Relaxed structures from a DFT study of the aqueous cleavage of the Ge-H bond of Ge(SiH3)2(OH)-H (a cluster model of SiGe) by F⁻; 3 further explicit waters

They can include metastable forms and fragments. Learned potentials proposed many of the starting structures.

The reactants' complex (1 F, 1 Ge, 14 H, 4 O and 2 Si atoms, charge -1, singlet), relaxed in B3LYP-D4 in a continuum of water:
22
pbc="F F F"
O -1.671 -0.106 0.609
Ge -0.935 -1.34 -0.528
Si 0.065 -3.086 0.781
Si 0.573 -0.222 -2.028
H -2.168 -1.878 -1.286
F 0.135 1.32 1.78
O 0.103 3.228 0.037
O 2.516 0.296 1.784
O -2.374 2.187 -0.828
H -0.962 0.409 1.096
H 1.246 -2.57 1.522
H 0.507 -4.191 -0.11
H -0.917 -3.618 1.762
H -0.166 0.699 -2.929
H 1.578 0.554 -1.26
H 1.28 -1.236 -2.855
H 0.165 2.497 0.72
H 0.812 3.041 -0.596
H 2.414 -0.634 1.536
H 1.588 0.665 1.778
H -1.534 2.655 -0.628
H -2.254 1.331 -0.356

The products' complex (1 F, 1 Ge, 14 H, 4 O and 2 Si atoms, charge -1, singlet), relaxed in B3LYP-D4 in a continuum of water:
22
pbc="F F F"
O 0.897 -1.768 0.05
Ge 0.659 -0.039 -0.554
Si -0.255 -0.024 -2.763
Si 0.101 1.608 1.084
H 1.207 2.961 -1.899
F -1.536 -0.615 -0.139
O -2.132 -1.477 2.209
O 2.492 0.316 -0.727
O 0.566 -2.002 2.84
H 0.024 -2.192 0.002
H 0.77 0.321 -3.786
H -0.798 -1.369 -3.089
H -1.35 0.975 -2.855
H -1.017 2.439 0.568
H -0.32 0.976 2.358
H 1.253 2.507 1.366
H -2.496 -0.727 2.702
H -1.929 -1.114 1.295
H 0.487 3.206 -1.933
H 2.906 -0.245 -1.4
H -0.398 -1.824 2.759
H 0.869 -1.911 1.91

An intermediate (1 F, 1 Ge, 14 H, 4 O and 2 Si atoms, charge -1, singlet), relaxed in B3LYP-D4 in a continuum of water:
22
pbc="F F F"
O 0.673 -0.702 2.231
Ge 0.231 -0.909 0.373
Si 0.577 -3.226 -0.077
Si 1.705 0.622 -0.708
H -1.233 -0.489 0.57
F -0.452 -1.023 -1.876
O -1.561 2.619 0.226
O -0.149 1.922 2.586
O -1.979 1.013 -1.967
H 1.621 -0.836 2.386
H 1.106 -3.95 1.114
H 1.559 -3.395 -1.18
H -0.696 -3.883 -0.478
H 2.553 -0.109 -1.687
H 2.621 1.277 0.27
H 0.975 1.693 -1.43
H -1.131 3.404 -0.145
H -1.693 2.016 -0.55
H -0.619 2.094 1.742
H 0.174 0.992 2.514
H -2.888 0.681 -1.963
H -1.395 0.189 -1.949

A reactant or product on its own (2 H atoms, singlet), relaxed in B3LYP-D4 in a continuum of water:
2
pbc="F F F"
H -0.369 0.079 -0.051
H 0.369 -0.079 0.051
